Relaxed structures from a DFT study of Mo-Si divacancy in Mo5Si3 (I4/mcm)

They can include metastable forms and reference structures, such as a clean host or a free molecule. Learned potentials proposed many of the starting structures, and made any amorphous part.

A periodic cell (Mo79Si47), relaxed in r2SCAN:
126
Lattice="9.6412 -9.6412 0 -9.6412 -9.6412 0 9.6412 0 -9.7875" pbc="T T T"
Mo 12.304 -15.218 -9.776
Mo 4.083 -12.303 -9.786
Si 16.08 -11.264 -9.782
Si 3.218 -8.042 -9.775
Mo 15.225 -6.984 -9.779
Si 11.258 -3.23 -9.781
Mo 8.907 -11.8 -9.711
Mo 11.801 -10.364 -9.737
Si 12.869 -8.022 -9.747
Si 4.825 -14.46 -8.557
Mo 9.659 -14.477 -8.561
Mo 4.836 -9.659 -8.57
Si 0.005 -9.643 -8.56
Si 9.642 -9.646 -8.57
Mo 14.494 -9.641 -8.558
Mo 9.641 -4.853 -8.573
Si 4.818 -4.825 -8.573
Si 8.042 -12.859 -7.355
Mo 5.577 -12.304 -7.355
Mo 0.723 -11.802 -7.394
Mo 2.159 -8.908 -7.419
Mo 6.984 -5.584 -7.351
Si 8.021 -3.228 -7.383
Si 6.455 -17.675 -7.295
Mo 8.924 -17.152 -7.333
Mo 6.981 -15.211 -7.333
Mo 2.657 -13.702 -7.321
Mo 12.303 -13.725 -7.344
Mo 10.403 -11.812 -7.313
Si 12.871 -11.258 -7.349
Si 3.199 -11.24 -7.3
Mo 7.486 -10.394 -7.323
Mo 11.812 -8.91 -7.331
Si 6.432 -8.051 -7.343
Mo 8.899 -7.492 -7.339
Mo 4.09 -6.993 -7.339
Mo 13.731 -6.975 -7.341
Si 1.621 -6.447 -7.313
Si 11.264 -6.439 -7.349
Mo 5.569 -2.675 -7.335
Mo 7.505 -0.738 -7.344
Mo 9.633 -14.482 -6.116
Si 4.812 -14.442 -6.109
Si 0.109 -9.681 -6.071
Mo 4.816 -9.673 -6.113
Si 9.649 -9.649 -6.117
Mo 14.474 -9.639 -6.117
Si 4.813 -4.838 -6.125
Mo 9.665 -4.806 -6.127
Mo -0.806 -11.865 -4.991
Si 3.215 -17.662 -4.9
Mo 5.572 -16.616 -4.887
Mo 2.649 -15.191 -4.915
Mo 6.965 -13.714 -4.893
Mo 4.078 -12.268 -4.881
Mo 8.919 -11.812 -4.891
Si 6.45 -11.261 -4.888
Mo 11.817 -10.391 -4.892
Mo 7.484 -8.898 -4.894
Si 3.135 -8.194 -4.905
Mo 0.749 -7.529 -4.864
Mo 10.377 -7.49 -4.895
Mo 5.529 -7.013 -4.898
Si -1.613 -6.47 -4.88
Si 8.036 -6.426 -4.893
Mo 2.671 -5.616 -4.886
Mo 6.955 -4.116 -4.9
Si 1.616 -3.24 -4.894
Mo 4.071 -2.678 -4.887
Si 6.404 -1.624 -4.895
Si 1.603 -12.727 -4.844
Mo -2.087 -8.98 -4.849
Mo 0.034 -14.452 -3.685
Si 4.796 -14.437 -3.671
Mo 0.597 -10.239 -3.671
Mo 4.811 -9.675 -3.657
Mo -4.801 -9.63 -3.666
Si 9.649 -9.649 -3.671
Mo -0.012 -4.84 -3.677
Si 4.827 -4.827 -3.671
Mo 2.171 -18.56 -2.452
Si 1.62 -16.091 -2.455
Mo 2.627 -13.72 -2.461
Mo -4.025 -12.312 -2.457
Si 3.086 -11.245 -2.499
Mo -2.113 -10.39 -2.479
Si -3.171 -8.028 -2.463
Mo -0.661 -7.555 -2.494
Mo -2.666 -5.572 -2.456
Mo 2.678 -4.071 -2.456
Mo 0.75 -2.176 -2.451
Mo 4.073 -16.606 -2.45
Si 8.021 -12.856 -2.443
Si -1.448 -12.777 -2.438
Mo 5.55 -12.29 -2.427
Mo 7.49 -10.377 -2.448
Mo 2.223 -8.835 -2.352
Si 6.426 -8.036 -2.45
Mo 8.898 -7.484 -2.449
Mo 4.116 -6.955 -2.443
Si 1.624 -6.404 -2.448
Mo 7.013 -5.529 -2.445
Si 3.239 -1.616 -2.449
Si 0.039 -9.749 -1.271
Mo 0.031 -14.458 -1.23
Si 4.8 -14.454 -1.234
Mo 4.805 -9.665 -1.216
Mo -4.801 -9.633 -1.227
Si 9.649 -9.649 -1.226
Mo -0.002 -4.833 -1.226
Si 4.838 -4.813 -1.218
Mo 0.753 -17.127 -0.02
Si -1.59 -16.073 0.001
Mo -2.648 -13.731 -0.004
Si 1.598 -12.84 -0.043
Mo 4.061 -12.299 -0.022
Si -3.195 -11.263 -0.029
Mo -7.471 -10.403 -0.03
Mo -2.131 -8.924 -0.009
Mo 7.492 -8.899 -0.004
Mo 0.738 -7.505 0.001
Mo -4.072 -6.982 -0.01
Si -1.607 -6.456 -0.047
Mo 2.675 -5.569 -0.008
Mo -2.666 -4.09 -0.002
Mo -0.732 -2.171 -0.012

A periodic cell (Mo79Si47), relaxed in r2SCAN:
126
Lattice="9.6412 -9.6412 0 -9.6412 -9.6412 0 9.6412 0 -9.7875" pbc="T T T"
Mo 10.401 -17.117 -9.782
Mo 12.298 -15.217 -9.773
Mo 6.984 -13.7 -9.782
Mo 13.718 -12.301 -9.786
Mo 8.884 -11.804 -9.773
Si 6.426 -11.242 -9.786
Mo 11.8 -10.383 -9.786
Mo 17.128 -8.884 -9.781
Si 3.218 -8.034 -9.786
Mo 15.217 -6.974 -9.781
Si 8.048 -16.053 -9.729
Si 11.238 -12.863 -9.745
Si 4.831 -14.46 -8.562
Si 0.001 -9.629 -8.562
Mo 4.818 -9.642 -8.563
Si 9.635 -9.633 -8.567
Mo 14.473 -9.629 -8.566
Si 4.827 -4.825 -8.567
Mo 9.642 -4.818 -8.618
Mo 9.638 -14.464 -8.385
Mo 2.658 -13.72 -7.353
Mo 12.304 -13.722 -7.352
Mo 5.579 -12.298 -7.351
Mo 0.74 -11.802 -7.353
Mo 10.379 -11.797 -7.352
Mo 2.162 -8.881 -7.351
Mo 8.893 -7.472 -7.35
Si 11.249 -6.425 -7.355
Mo 6.988 -5.567 -7.35
Si 8.036 -3.212 -7.355
Si 6.443 -17.659 -7.286
Mo 8.915 -17.099 -7.33
Mo 7.002 -15.187 -7.33
Si 3.205 -11.255 -7.34
Si 12.859 -11.243 -7.349
Mo 7.484 -10.409 -7.338
Mo 11.801 -8.898 -7.339
Si 6.427 -8.033 -7.345
Mo 4.051 -6.976 -7.338
Mo 13.73 -6.972 -7.341
Mo 5.562 -2.66 -7.339
Mo 7.488 -0.731 -7.341
Si 8.102 -12.918 -7.14
Si 1.542 -6.358 -7.14
Si 4.824 -14.463 -6.117
Si -0.003 -9.637 -6.117
Mo 4.818 -9.642 -6.119
Si 9.643 -9.625 -6.12
Mo 14.457 -9.644 -6.123
Si 4.835 -4.817 -6.12
Mo 9.641 -4.819 -6.127
Si 11.127 -12.974 -5.037
Si 3.218 -17.674 -4.896
Mo 5.609 -16.623 -4.901
Mo 2.66 -15.205 -4.894
Mo 6.968 -13.711 -4.857
Si 1.609 -12.852 -4.897
Mo 4.083 -12.312 -4.895
Mo -0.745 -11.801 -4.894
Mo 8.891 -11.783 -4.896
Si -3.215 -11.243 -4.896
Si 6.416 -11.245 -4.899
Mo 2.148 -10.378 -4.895
Mo 11.795 -10.434 -4.902
Mo -2.164 -8.854 -4.901
Mo 7.486 -8.902 -4.896
Si 3.215 -8.044 -4.899
Mo 0.75 -7.492 -4.857
Mo 10.392 -7.472 -4.891
Mo 5.557 -6.974 -4.896
Si 8.035 -6.425 -4.889
Mo 2.676 -5.57 -4.896
Mo 6.988 -4.069 -4.891
Mo 4.026 -2.665 -4.902
Mo -0.152 -4.971 -3.924
Si 4.813 -14.47 -3.669
Mo -4.822 -9.641 -3.675
Si -0.01 -9.647 -3.669
Mo 4.819 -9.641 -3.664
Si 9.649 -9.634 -3.67
Si 4.826 -4.811 -3.67
Mo 0.002 -14.458 -3.643
Mo 2.161 -18.541 -2.454
Mo 4.084 -16.618 -2.453
Si 8.046 -12.861 -2.522
Mo -4.082 -12.299 -2.454
Mo -2.158 -10.376 -2.452
Si -3.201 -8.02 -2.49
Mo -0.737 -7.488 -2.475
Si 1.599 -6.414 -2.522
Mo -2.669 -5.556 -2.475
Mo 2.642 -4.066 -2.47
Mo 0.753 -2.177 -2.47
Si 3.214 -1.605 -2.454
Si 1.605 -16.065 -2.413
Mo 2.654 -13.725 -2.435
Si -1.605 -12.855 -2.413
Mo 5.563 -12.305 -2.441
Mo 0.735 -11.806 -2.435
Si 3.205 -11.255 -2.446
Mo 7.485 -10.38 -2.447
Mo 2.155 -8.897 -2.441
Si 6.436 -8.025 -2.442
Mo 8.906 -7.475 -2.435
Mo 4.08 -6.975 -2.447
Mo 6.985 -5.554 -2.435
Mo -0.012 -4.831 -1.373
Si 4.82 -14.466 -1.223
Mo -4.814 -9.633 -1.228
Si -0.006 -9.64 -1.223
Mo 4.822 -9.638 -1.222
Si 9.643 -9.642 -1.225
Si 4.818 -4.817 -1.226
Mo -0.001 -14.461 -1.127
Si -1.598 -6.417 -0.068
Mo -5.568 -12.302 -0.008
Si 6.438 -11.248 -0.003
Mo -7.483 -10.387 -0.008
Mo -2.16 -8.892 -0.001
Si 3.212 -8.022 -0.003
Mo 0.741 -7.477 -0.003
Mo -4.073 -6.979 -0.001
Mo 2.655 -5.554 -0.018
Mo -2.658 -4.078 -0.003
Si 1.599 -3.22 -0.048
Mo -0.735 -2.164 -0.018

A periodic cell (Mo79Si47), relaxed in r2SCAN:
126
Lattice="9.6412 -9.6412 0 -9.6412 -9.6412 0 9.6412 0 -9.7875" pbc="T T T"
Si 8.03 -16.079 -9.771
Mo 4.075 -12.296 -9.781
Mo 13.733 -12.29 -9.779
Si 16.078 -11.254 -9.777
Mo 11.816 -10.375 -9.775
Si 3.206 -8.033 -9.78
Si 12.847 -8.027 -9.783
Mo 10.388 -7.478 -9.781
Mo 12.302 -5.556 -9.784
Mo 6.972 -4.084 -9.779
Si 11.249 -3.216 -9.784
Si 4.815 -14.459 -8.562
Mo 9.65 -14.455 -8.573
Mo 4.825 -9.651 -8.564
Si -0.006 -9.639 -8.566
Si 9.649 -9.644 -8.571
Mo 14.466 -9.639 -8.576
Si 4.813 -4.819 -8.564
Mo 9.631 -4.829 -8.565
Si 8.034 -12.848 -7.352
Mo 5.572 -12.303 -7.367
Mo 0.723 -11.794 -7.353
Si 12.858 -11.249 -7.351
Mo 2.152 -8.894 -7.404
Si 6.433 -17.664 -7.326
Mo 8.907 -17.136 -7.339
Mo 6.97 -15.196 -7.343
Mo 2.649 -13.697 -7.328
Mo 12.302 -13.723 -7.334
Mo 10.389 -11.805 -7.342
Si 3.196 -11.233 -7.289
Mo 7.485 -10.379 -7.344
Mo 11.8 -8.896 -7.324
Si 6.418 -8.04 -7.333
Mo 8.891 -7.485 -7.337
Mo 4.076 -6.985 -7.337
Mo 13.716 -6.973 -7.336
Si 1.61 -6.429 -7.34
Si 11.252 -6.424 -7.338
Mo 6.978 -5.571 -7.347
Si 8.019 -3.21 -7.334
Mo 5.566 -2.664 -7.319
Mo 7.491 -0.727 -7.331
Mo 9.631 -14.465 -6.119
Si 4.798 -14.434 -6.112
Si 0.095 -9.671 -6.102
Mo 4.807 -9.677 -6.1
Si 9.641 -9.645 -6.118
Mo 14.465 -9.638 -6.123
Si 4.82 -4.829 -6.115
Mo 9.649 -4.802 -6.115
Si 3.208 -17.665 -4.89
Mo 5.561 -16.612 -4.894
Mo 2.645 -15.184 -4.893
Mo 6.956 -13.718 -4.898
Si 1.641 -12.764 -4.872
Mo 4.119 -12.256 -4.886
Mo -0.707 -11.796 -4.896
Mo 8.918 -11.806 -4.892
Si 6.469 -11.255 -4.901
Si -3.191 -11.25 -4.893
Mo 11.806 -10.39 -4.893
Mo -2.137 -8.9 -4.893
Mo 7.464 -8.901 -4.891
Si 3.128 -8.196 -4.898
Mo 0.753 -7.495 -4.897
Mo 10.375 -7.487 -4.891
Mo 5.506 -7.009 -4.891
Si -1.616 -6.437 -4.894
Si 8.015 -6.432 -4.905
Mo 2.668 -5.594 -4.889
Mo 6.972 -4.093 -4.891
Si 1.616 -3.225 -4.895
Mo 4.08 -2.663 -4.89
Mo -0.003 -14.461 -3.683
Si 4.797 -14.425 -3.669
Si 0.139 -9.678 -3.693
Mo -4.814 -9.638 -3.671
Si 9.64 -9.643 -3.673
Mo -0.012 -4.821 -3.676
Si 4.824 -4.823 -3.672
Mo 4.766 -9.743 -3.64
Mo 4.076 -16.606 -2.45
Mo 2.624 -13.691 -2.47
Si -1.599 -12.844 -2.459
Mo -4.064 -12.299 -2.455
Mo 0.793 -11.828 -2.462
Mo -2.126 -10.365 -2.463
Si 6.373 -8.079 -2.452
Si -3.203 -8.023 -2.458
Mo -0.725 -7.505 -2.458
Mo 8.864 -7.487 -2.454
Si 1.593 -6.423 -2.453
Mo 2.163 -18.54 -2.449
Si 1.607 -16.071 -2.45
Si 8.009 -12.854 -2.447
Mo 5.523 -12.249 -2.436
Mo 7.477 -10.388 -2.445
Mo 2.234 -8.856 -2.409
Mo 4.063 -6.977 -2.441
Mo -2.681 -5.553 -2.45
Mo 6.977 -5.59 -2.443
Mo 2.666 -4.088 -2.45
Mo 0.737 -2.164 -2.45
Si 3.217 -1.612 -2.447
Mo -0.009 -14.471 -1.229
Si 4.804 -14.435 -1.229
Mo 4.735 -9.732 -1.249
Mo -4.814 -9.638 -1.223
Si 0.043 -9.647 -1.241
Si 9.638 -9.641 -1.226
Mo -0.009 -4.818 -1.223
Si 4.824 -4.814 -1.22
Mo 0.741 -17.118 -0.02
Mo 2.66 -15.196 -0.007
Mo -2.655 -13.723 -0.012
Si 1.628 -12.84 -0.045
Mo -0.723 -11.8 -0.012
Si -3.197 -11.254 -0.019
Mo -7.484 -10.397 -0.017
Mo -2.148 -8.905 -0.009
Mo 7.468 -8.902 -0.004
Mo -4.085 -6.976 -0.004
Mo 5.553 -6.992 -0.005
Si -1.614 -6.442 -0.019
Mo -0.742 -2.165 -0.008

A periodic cell (Mo79Si47), relaxed in r2SCAN:
126
Lattice="9.6412 -9.6412 0 -9.6412 -9.6412 0 9.6412 0 -9.7875" pbc="T T T"
Mo 12.302 -15.222 -9.767
Mo 13.723 -12.301 -9.777
Mo 8.877 -11.812 -9.759
Si 16.084 -11.246 -9.772
Mo 11.807 -10.39 -9.774
Mo 7.485 -8.878 -9.777
Si 3.223 -8.037 -9.77
Mo 10.391 -7.479 -9.783
Mo 15.222 -6.979 -9.774
Si 8.045 -16.054 -9.719
Si 11.237 -12.864 -9.746
Si 4.815 -14.456 -8.571
Si 0.015 -9.667 -8.569
Mo 4.824 -9.645 -8.569
Si 9.633 -9.637 -8.567
Mo 14.482 -9.61 -8.561
Si 4.831 -4.83 -8.565
Mo 9.638 -4.824 -8.61
Mo 9.641 -14.474 -8.391
Mo 8.982 -17.138 -7.391
Mo 2.65 -13.718 -7.355
Mo 12.307 -13.719 -7.353
Mo 8.894 -7.471 -7.351
Mo 13.703 -6.982 -7.381
Mo 7.494 -0.75 -7.393
Mo 6.973 -15.171 -7.323
Mo 5.584 -12.303 -7.344
Mo 0.737 -11.794 -7.336
Mo 10.386 -11.799 -7.348
Si 3.213 -11.257 -7.336
Si 12.87 -11.237 -7.332
Mo 7.48 -10.407 -7.341
Mo 2.159 -8.902 -7.339
Mo 11.792 -8.903 -7.342
Si 6.428 -8.033 -7.347
Mo 4.068 -6.981 -7.331
Si 11.24 -6.424 -7.347
Mo 6.987 -5.563 -7.345
Si 8.034 -3.214 -7.348
Mo 5.562 -2.66 -7.332
Si 6.494 -17.667 -7.176
Si 8.095 -12.91 -7.173
Si 1.579 -6.367 -7.165
Si 4.794 -14.463 -6.126
Mo 4.832 -9.652 -6.12
Si -0.086 -9.612 -6.097
Si 9.632 -9.628 -6.119
Mo 14.451 -9.613 -6.122
Si 4.841 -4.815 -6.118
Mo 9.636 -4.817 -6.12
Si 11.177 -12.932 -5.05
Mo 5.447 -16.622 -4.899
Mo 2.644 -15.214 -4.889
Mo 6.961 -13.779 -4.889
Si 1.598 -12.85 -4.89
Mo 4.075 -12.313 -4.895
Mo -0.765 -11.783 -4.89
Mo 8.907 -11.797 -4.897
Si 6.428 -11.274 -4.9
Si -3.147 -11.111 -4.895
Mo 2.145 -10.39 -4.894
Mo 11.785 -10.421 -4.901
Mo 7.478 -8.905 -4.893
Si 3.243 -8.052 -4.901
Si 12.796 -8.045 -4.897
Mo 0.83 -7.524 -4.87
Mo 10.354 -7.469 -4.887
Mo 5.566 -6.973 -4.893
Mo -1.692 -6.721 -4.948
Si 8.025 -6.418 -4.888
Mo 2.688 -5.538 -4.889
Mo 6.981 -4.047 -4.887
Mo 4.089 -2.646 -4.901
Mo -0.066 -4.894 -3.885
Si 4.794 -14.467 -3.661
Mo 4.829 -9.652 -3.661
Mo -4.839 -9.619 -3.679
Si -0.086 -9.623 -3.685
Si 9.635 -9.64 -3.671
Si 4.832 -4.81 -3.67
Mo -0.005 -14.456 -3.64
Si -3.138 -8.028 -2.675
Mo 2.15 -18.542 -2.451
Si 8.044 -12.872 -2.515
Mo -4.076 -12.299 -2.458
Si 1.625 -6.415 -2.504
Mo -2.688 -5.551 -2.469
Mo 2.657 -4.053 -2.467
Mo 0.765 -2.168 -2.471
Si 3.229 -1.592 -2.456
Mo 4.072 -16.633 -2.411
Si 1.6 -16.063 -2.413
Mo 2.651 -13.727 -2.429
Si -1.606 -12.859 -2.411
Mo 5.566 -12.308 -2.444
Mo 0.726 -11.797 -2.444
Si 3.208 -11.263 -2.448
Mo -2.152 -10.388 -2.393
Mo 7.479 -10.39 -2.442
Mo 2.158 -8.922 -2.442
Si 6.432 -8.029 -2.437
Mo -0.68 -7.511 -2.436
Mo 8.902 -7.474 -2.431
Mo 4.086 -6.982 -2.45
Mo 6.985 -5.556 -2.438
Mo -0.005 -4.831 -1.349
Si 4.814 -14.464 -1.216
Si 0.007 -9.664 -1.218
Mo -4.793 -9.605 -1.236
Mo 4.823 -9.646 -1.216
Si 9.639 -9.649 -1.227
Si 4.819 -4.821 -1.227
Mo -0.003 -14.466 -1.12
Si -1.6 -6.418 -0.076
Mo 0.771 -17.127 -0.01
Mo -2.662 -13.7 0
Mo -5.559 -12.299 -0.013
Si -3.21 -11.237 -0.013
Mo -7.476 -10.39 -0.016
Mo 7.488 -8.875 -0.005
Si 3.212 -8.025 -0.015
Mo -4.062 -6.985 -0.007
Mo 2.654 -5.552 -0.02
Mo -2.658 -4.078 0
Si 1.598 -3.217 -0.041
Mo -0.741 -2.174 -0.029

A periodic cell (Mo79Si47), relaxed in r2SCAN:
126
Lattice="9.6412 -9.6412 0 -9.6412 -9.6412 0 9.6412 0 -9.7875" pbc="T T T"
Si 6.427 -11.242 -9.782
Mo 7.465 -8.897 -9.777
Mo 10.371 -7.471 -9.78
Mo 5.548 -6.979 -9.782
Si 3.215 -8.036 -9.746
Mo 14.463 -9.641 -8.689
Si 4.819 -14.464 -8.591
Mo 9.652 -14.453 -8.583
Si 0.002 -9.628 -8.57
Si 9.632 -9.634 -8.567
Si 4.814 -4.806 -8.577
Mo 9.629 -4.818 -8.567
Mo 4.82 -9.65 -8.476
Si 6.427 -17.677 -7.391
Mo 6.986 -15.207 -7.367
Mo 5.602 -12.312 -7.414
Mo 0.723 -11.785 -7.371
Si 12.86 -11.239 -7.419
Mo 2.158 -8.887 -7.377
Mo 11.803 -8.897 -7.352
Mo 13.718 -6.988 -7.376
Mo 5.557 -2.647 -7.356
Mo 7.495 -0.717 -7.353
Mo 8.913 -17.134 -7.341
Mo 2.659 -13.7 -7.349
Mo 12.304 -13.714 -7.35
Si 8.048 -12.858 -7.344
Mo 10.386 -11.795 -7.349
Si 3.206 -11.229 -7.27
Mo 7.474 -10.398 -7.334
Si 6.398 -8.055 -7.273
Mo 8.88 -7.469 -7.333
Mo 4.072 -6.98 -7.328
Si 1.613 -6.425 -7.339
Si 11.253 -6.421 -7.347
Mo 6.979 -5.567 -7.346
Si 8.013 -3.199 -7.347
Si 4.839 -14.499 -6.16
Mo 14.46 -9.639 -6.171
Mo 9.645 -14.463 -6.128
Si 0.101 -9.659 -6.101
Si 9.643 -9.638 -6.127
Si 4.818 -4.808 -6.133
Mo 9.667 -4.774 -6.122
Mo 4.797 -9.713 -5.941
Mo 4.193 -12.372 -5.009
Mo 5.572 -16.64 -4.915
Si 8.035 -16.078 -4.912
Mo 2.655 -15.17 -4.914
Mo 6.981 -13.701 -4.913
Si 11.252 -12.857 -4.911
Si 1.682 -12.689 -4.875
Mo -0.706 -11.78 -4.901
Mo 8.882 -11.794 -4.903
Si -3.2 -11.238 -4.914
Mo 11.808 -10.384 -4.916
Mo -2.143 -8.896 -4.909
Mo 7.479 -8.895 -4.91
Si 12.854 -8.021 -4.915
Mo 0.785 -7.479 -4.882
Mo 10.38 -7.473 -4.902
Mo 5.52 -6.98 -4.903
Si 8.039 -6.403 -4.898
Mo 2.681 -5.609 -4.898
Mo 6.969 -4.077 -4.905
Mo 4.072 -2.648 -4.919
Si 6.393 -11.18 -4.682
Si 3.214 -8.264 -4.707
Si 4.833 -14.474 -3.694
Mo 0.022 -14.42 -3.69
Mo -4.824 -9.638 -3.689
Si 0.098 -9.649 -3.7
Si 9.655 -9.634 -3.681
Mo -0.011 -4.808 -3.686
Si 4.825 -4.796 -3.685
Mo 3.221 -10.98 -3.092
Si 6.358 -8.097 -2.628
Mo 2.169 -18.532 -2.456
Mo 4.068 -16.614 -2.458
Si 1.619 -16.044 -2.458
Mo 2.693 -13.653 -2.508
Si 8.023 -12.851 -2.463
Si -1.615 -12.837 -2.461
Mo -4.081 -12.287 -2.461
Mo 0.753 -11.769 -2.459
Mo -2.15 -10.366 -2.466
Si -3.223 -8.032 -2.462
Mo -0.757 -7.481 -2.459
Mo 8.877 -7.473 -2.469
Mo 4.076 -6.958 -2.461
Si 1.589 -6.369 -2.461
Mo -2.669 -5.558 -2.455
Mo 6.979 -5.588 -2.465
Mo 2.668 -4.066 -2.468
Mo 0.732 -2.152 -2.459
Si 3.212 -1.599 -2.457
Mo 5.55 -12.311 -2.429
Mo 7.494 -10.37 -2.439
Mo 2.092 -8.782 -2.344
Mo 4.783 -9.667 -1.43
Mo -0.001 -14.457 -1.249
Si 4.81 -14.47 -1.235
Mo -4.823 -9.634 -1.203
Si -0.031 -9.632 -1.222
Si 9.653 -9.627 -1.23
Mo -0.011 -4.802 -1.221
Si 4.822 -4.809 -1.24
Si 1.61 -12.846 -0.059
Mo 4.06 -12.29 -0.064
Si 6.42 -11.236 -0.058
Mo 0.754 -17.114 -0.023
Si -1.593 -16.066 -0.014
Mo 2.666 -15.194 -0.017
Mo -2.655 -13.721 -0.031
Mo -5.567 -12.289 -0.002
Mo -0.742 -11.79 -0.001
Mo -7.477 -10.385 -0.012
Mo 2.142 -10.385 -0.025
Mo 7.481 -8.878 -0.025
Si 3.222 -8.033 -0.048
Mo 5.581 -6.977 -0.031
Si -1.621 -6.431 -0.011
Mo 2.654 -5.554 -0.012
Mo -2.67 -4.077 -0.007
Si 1.607 -3.206 0
Mo -0.747 -2.151 -0.014
